Relaxed structures from a DFT study of cyclo[C(CHCH2)CHCHCHCH] adsorbed on Co(0001)

They can include metastable forms and reference structures, such as a clean host or a free molecule. Learned potentials proposed many of the starting structures, and made any amorphous part.

A slab (C7Co64H7, net moment 102.3 μB), relaxed in rev-vdW-DF2 with the first 32 atoms held:
78
Lattice="9.913 0 0 -4.9565 8.5849 0 0 0 22.5" pbc="T T F"
Co 0 1.431 6
Co 2.478 1.431 6
Co 4.957 1.431 6
Co 7.435 1.431 6
Co -1.239 3.577 6
Co 1.239 3.577 6
Co 3.717 3.577 6
Co 6.196 3.577 6
Co -2.478 5.723 6
Co 0 5.723 6
Co 2.478 5.723 6
Co 4.957 5.723 6
Co -3.717 7.87 6
Co -1.239 7.87 6
Co 1.239 7.87 6
Co 3.717 7.87 6
Co 1.239 0.715 8.001
Co 3.717 0.715 8.001
Co 6.196 0.715 8.001
Co 8.674 0.715 8.001
Co 0 2.862 8.001
Co 2.478 2.862 8.001
Co 4.957 2.862 8.001
Co 7.435 2.862 8.001
Co -1.239 5.008 8.001
Co 1.239 5.008 8.001
Co 3.717 5.008 8.001
Co 6.196 5.008 8.001
Co -2.478 7.154 8.001
Co 0 7.154 8.001
Co 2.478 7.154 8.001
Co 4.957 7.154 8.001
Co 0.011 1.424 10.02
Co 2.484 1.43 10.028
Co 4.963 1.437 10.037
Co 7.435 1.442 10.037
Co -1.252 3.561 10.043
Co 1.242 3.577 10.02
Co 3.735 3.59 10.047
Co -2.476 5.715 10.021
Co 0 5.723 10.032
Co 2.489 5.72 10.048
Co -3.721 7.86 10.036
Co -1.234 7.869 10.031
Co 1.246 7.865 10.05
Co 3.718 7.862 10.042
Co 6.2 3.569 10.056
Co 4.963 5.71 10.05
Co 8.693 0.734 11.94
Co 1.245 0.714 11.968
Co 3.711 0.702 11.962
Co 6.209 0.707 11.967
Co 0.018 2.846 11.957
Co 2.455 2.849 11.952
Co 4.932 2.824 12.021
Co -1.223 4.997 11.961
Co 1.208 4.991 11.951
Co 6.249 5.027 11.982
Co -2.47 7.158 11.953
Co -0.008 7.152 11.976
Co 2.469 7.152 12.012
Co 4.949 7.182 12.001
Co 7.465 2.837 12.104
Co 3.684 5.022 12.055
C 3.766 6.328 13.74
C 5.225 2.741 14.042
C 5.089 4.189 13.98
C 6.426 4.782 13.982
C 3.837 4.909 14.039
H 4.693 6.922 13.96
C 6.657 2.433 14.074
C 7.389 3.672 14.051
H 2.88 6.85 14.152
H 7.052 1.503 14.484
H 4.471 2.096 14.498
H -1.525 3.791 14.472
H 2.985 4.415 14.515
H -3.285 5.74 14.468

A slab (C7Co64H7, net moment 102.3 μB), relaxed in rev-vdW-DF2 with the first 32 atoms held:
78
Lattice="9.913 0 0 -4.9565 8.5849 0 0 0 22.5" pbc="T T F"
Co 0 1.431 6
Co 2.478 1.431 6
Co 4.957 1.431 6
Co 7.435 1.431 6
Co -1.239 3.577 6
Co 1.239 3.577 6
Co 3.717 3.577 6
Co 6.196 3.577 6
Co -2.478 5.723 6
Co 0 5.723 6
Co 2.478 5.723 6
Co 4.957 5.723 6
Co -3.717 7.87 6
Co -1.239 7.87 6
Co 1.239 7.87 6
Co 3.717 7.87 6
Co 1.239 0.715 8.001
Co 3.717 0.715 8.001
Co 6.196 0.715 8.001
Co 8.674 0.715 8.001
Co 0 2.862 8.001
Co 2.478 2.862 8.001
Co 4.957 2.862 8.001
Co 7.435 2.862 8.001
Co -1.239 5.008 8.001
Co 1.239 5.008 8.001
Co 3.717 5.008 8.001
Co 6.196 5.008 8.001
Co -2.478 7.154 8.001
Co 0 7.154 8.001
Co 2.478 7.154 8.001
Co 4.957 7.154 8.001
Co 0.005 1.433 10.041
Co 2.488 1.416 10.04
Co 4.953 1.427 10.035
Co 7.436 1.435 10.033
Co -1.234 3.577 10.037
Co 1.241 3.572 10.027
Co 3.721 3.576 10.032
Co -2.481 5.718 10.043
Co 0.006 5.737 10.04
Co 2.49 5.717 10.027
Co 4.967 5.724 10.036
Co -3.727 7.869 10.024
Co -1.222 7.871 10.05
Co 1.229 7.864 10.039
Co 3.718 7.873 10.029
Co 6.203 3.6 10.051
Co 2.471 7.149 11.947
Co -2.48 7.18 11.942
Co 1.23 0.715 11.981
Co 3.738 0.742 12.046
Co 6.217 0.718 11.959
Co 8.674 0.723 11.97
Co 0.013 2.858 11.974
Co 2.483 2.865 11.958
Co 4.973 2.856 11.954
Co 7.443 2.864 11.967
Co -1.204 4.998 11.963
Co 1.271 4.987 11.955
Co 3.725 4.985 11.984
Co 4.908 7.146 11.976
Co 6.19 5.027 12.109
Co 0.046 7.13 12.096
C 5.292 5.899 13.802
C -2.227 6.729 13.923
H 4.966 6.974 13.892
C -2.451 8.171 13.876
C 3.795 0.261 14.028
C -3.214 5.66 14.016
C -0.771 6.519 14.004
C -0.132 7.806 14.088
H 1.572 0.057 14.213
H 4.58 5.253 14.331
H -0.336 5.601 14.407
H 0.846 7.973 14.54
H 3.891 1.2 14.579
H 7.009 4.757 14.554

A slab (C7Co64H7, net moment 102.2 μB), relaxed in rev-vdW-DF2 with the first 32 atoms held:
78
Lattice="9.913 0 0 -4.9565 8.5849 0 0 0 22.5" pbc="T T F"
Co 0 1.431 6
Co 2.478 1.431 6
Co 4.957 1.431 6
Co 7.435 1.431 6
Co -1.239 3.577 6
Co 1.239 3.577 6
Co 3.717 3.577 6
Co 6.196 3.577 6
Co -2.478 5.723 6
Co 0 5.723 6
Co 2.478 5.723 6
Co 4.957 5.723 6
Co -3.717 7.87 6
Co -1.239 7.87 6
Co 1.239 7.87 6
Co 3.717 7.87 6
Co 1.239 0.715 8.001
Co 3.717 0.715 8.001
Co 6.196 0.715 8.001
Co 8.674 0.715 8.001
Co 0 2.862 8.001
Co 2.478 2.862 8.001
Co 4.957 2.862 8.001
Co 7.435 2.862 8.001
Co -1.239 5.008 8.001
Co 1.239 5.008 8.001
Co 3.717 5.008 8.001
Co 6.196 5.008 8.001
Co -2.478 7.154 8.001
Co 0 7.154 8.001
Co 2.478 7.154 8.001
Co 4.957 7.154 8.001
Co 0.005 1.443 10.045
Co 2.481 1.446 10.05
Co 4.961 1.425 10.024
Co 7.44 1.43 10.019
Co -1.224 3.576 10.036
Co 3.706 3.567 10.036
Co 6.199 3.579 10.025
Co -2.473 5.721 10.042
Co -0.005 5.722 10.027
Co 2.481 5.737 10.038
Co 4.963 5.723 10.031
Co -3.714 7.871 10.039
Co -1.236 7.871 10.036
Co 1.252 7.856 10.037
Co 1.245 3.569 10.062
Co 3.707 7.86 10.051
Co 6.198 0.732 11.947
Co 1.238 5.038 11.943
Co 3.764 4.968 11.949
Co 1.249 0.708 11.966
Co 3.728 0.715 11.965
Co 8.674 0.713 11.955
Co 4.984 2.842 11.96
Co 7.414 2.848 11.952
Co -1.263 4.991 11.988
Co 6.204 5.001 11.971
Co 4.966 7.149 11.968
Co -2.475 7.153 11.977
Co -0.007 7.184 11.969
Co -0.028 2.843 12.061
Co 2.515 2.848 12.104
Co 2.501 7.171 12.093
C 0.09 4.17 13.884
C 1.34 4.933 13.928
C 1.43 6.375 13.922
C 2.442 3.968 13.982
C 1.874 2.646 14.096
C 0.41 2.765 14.059
H 0.474 6.901 14.111
C 2.634 7.129 14.121
H -0.867 4.608 14.206
H 3.437 4.225 14.358
H 3.527 6.601 14.473
H 2.524 8.133 14.54
H 2.383 1.809 14.573
H -0.248 2.059 14.567

A slab (C7Co64H7, net moment 102.6 μB), relaxed in rev-vdW-DF2 with the first 32 atoms held:
78
Lattice="9.913 0 0 -4.9565 8.5849 0 0 0 22.5" pbc="T T F"
Co 0 1.431 6
Co 2.478 1.431 6
Co 4.957 1.431 6
Co 7.435 1.431 6
Co -1.239 3.577 6
Co 1.239 3.577 6
Co 3.717 3.577 6
Co 6.196 3.577 6
Co -2.478 5.723 6
Co 0 5.723 6
Co 2.478 5.723 6
Co 4.957 5.723 6
Co -3.717 7.87 6
Co -1.239 7.87 6
Co 1.239 7.87 6
Co 3.717 7.87 6
Co 1.239 0.715 8.001
Co 3.717 0.715 8.001
Co 6.196 0.715 8.001
Co 8.674 0.715 8.001
Co 0 2.862 8.001
Co 2.478 2.862 8.001
Co 4.957 2.862 8.001
Co 7.435 2.862 8.001
Co -1.239 5.008 8.001
Co 1.239 5.008 8.001
Co 3.717 5.008 8.001
Co 6.196 5.008 8.001
Co -2.478 7.154 8.001
Co 0 7.154 8.001
Co 2.478 7.154 8.001
Co 4.957 7.154 8.001
Co 0.004 1.427 10.035
Co 4.943 1.429 10.047
Co 7.436 1.425 10.034
Co -1.236 3.572 10.035
Co 1.25 3.567 10.033
Co 6.192 3.578 10.041
Co -2.474 5.717 10.029
Co -0.001 5.718 10.025
Co 2.494 5.71 10.037
Co 4.96 5.721 10.036
Co -3.723 7.866 10.041
Co -1.236 7.884 10.038
Co 1.242 7.863 10.028
Co 3.727 7.866 10.038
Co 2.494 1.436 10.062
Co 3.719 3.584 10.052
Co 1.223 5.013 11.944
Co -2.462 7.142 11.943
Co 1.234 0.7 11.973
Co 6.2 0.694 11.968
Co 8.673 0.71 11.971
Co 4.992 2.824 11.983
Co -0.012 2.857 11.965
Co 2.448 2.858 12.021
Co 7.452 2.856 11.963
Co -1.237 4.997 11.974
Co 6.214 5.013 11.99
Co 0.004 7.124 11.959
Co 2.457 7.165 11.951
Co 4.945 7.158 12.01
Co 3.715 0.665 12.092
Co 3.709 5.04 12.066
C 4.891 5.612 13.749
C 4.437 1.139 14.038
C 2.54 2.534 14.043
C 4.907 2.529 13.985
C 3.72 3.383 13.987
C 3.707 4.83 14.048
H 5.877 5.117 13.955
C 2.998 1.143 14.066
H 4.893 6.64 14.16
H 5.047 0.331 14.447
H 2.397 0.33 14.476
H 5.838 2.836 14.468
H 1.601 2.857 14.498
H 2.851 5.313 14.528

A slab (C7Co64H7, net moment 102.8 μB), relaxed in rev-vdW-DF2 with the first 32 atoms held:
78
Lattice="9.913 0 0 -4.9565 8.5849 0 0 0 22.5" pbc="T T F"
Co 0 1.431 6
Co 2.478 1.431 6
Co 4.957 1.431 6
Co 7.435 1.431 6
Co -1.239 3.577 6
Co 1.239 3.577 6
Co 3.717 3.577 6
Co 6.196 3.577 6
Co -2.478 5.723 6
Co 0 5.723 6
Co 2.478 5.723 6
Co 4.957 5.723 6
Co -3.717 7.87 6
Co -1.239 7.87 6
Co 1.239 7.87 6
Co 3.717 7.87 6
Co 1.239 0.715 8.001
Co 3.717 0.715 8.001
Co 6.196 0.715 8.001
Co 8.674 0.715 8.001
Co 0 2.862 8.001
Co 2.478 2.862 8.001
Co 4.957 2.862 8.001
Co 7.435 2.862 8.001
Co -1.239 5.008 8.001
Co 1.239 5.008 8.001
Co 3.717 5.008 8.001
Co 6.196 5.008 8.001
Co -2.478 7.154 8.001
Co 0 7.154 8.001
Co 2.478 7.154 8.001
Co 4.957 7.154 8.001
Co -0.01 1.417 10.041
Co 2.48 1.428 10.03
Co 4.961 1.444 10.031
Co 7.44 1.413 10.035
Co -1.233 3.579 10.024
Co 1.248 3.576 10.015
Co -2.475 5.72 10.035
Co 0.004 5.725 10.034
Co 2.49 5.734 10.042
Co 4.964 5.724 10.035
Co -3.709 7.867 10.035
Co -1.231 7.87 10.046
Co 1.253 7.864 10.026
Co 3.739 3.571 10.051
Co 6.187 3.565 10.055
Co 3.711 7.875 10.075
Co 6.164 0.714 11.945
Co 7.487 2.873 11.946
Co 1.253 0.715 11.961
Co 3.687 0.722 11.977
Co 0.031 2.879 11.953
Co 2.463 2.871 11.954
Co -1.23 5.013 11.966
Co 1.245 4.987 11.955
Co 3.726 5.004 11.959
Co 6.213 5.009 11.972
Co -2.472 7.147 11.977
Co 0 7.128 11.989
Co 4.972 7.155 11.969
Co 8.711 0.751 12.094
Co 4.944 2.879 12.094
Co 2.476 7.127 12.059
C 6.362 0.798 13.933
C 5.156 1.598 13.944
C 1.441 7.92 13.901
C 7.748 1.27 13.979
C 8.61 0.118 14.084
C 5.117 3.021 14.121
C 2.82 7.495 14.053
H 4.227 1.039 14.158
H 0.588 7.312 14.234
H 8.027 2.26 14.352
H 4.203 3.441 14.547
H 6.029 3.529 14.452
H 9.594 0.14 14.554
H 3.109 6.573 14.559
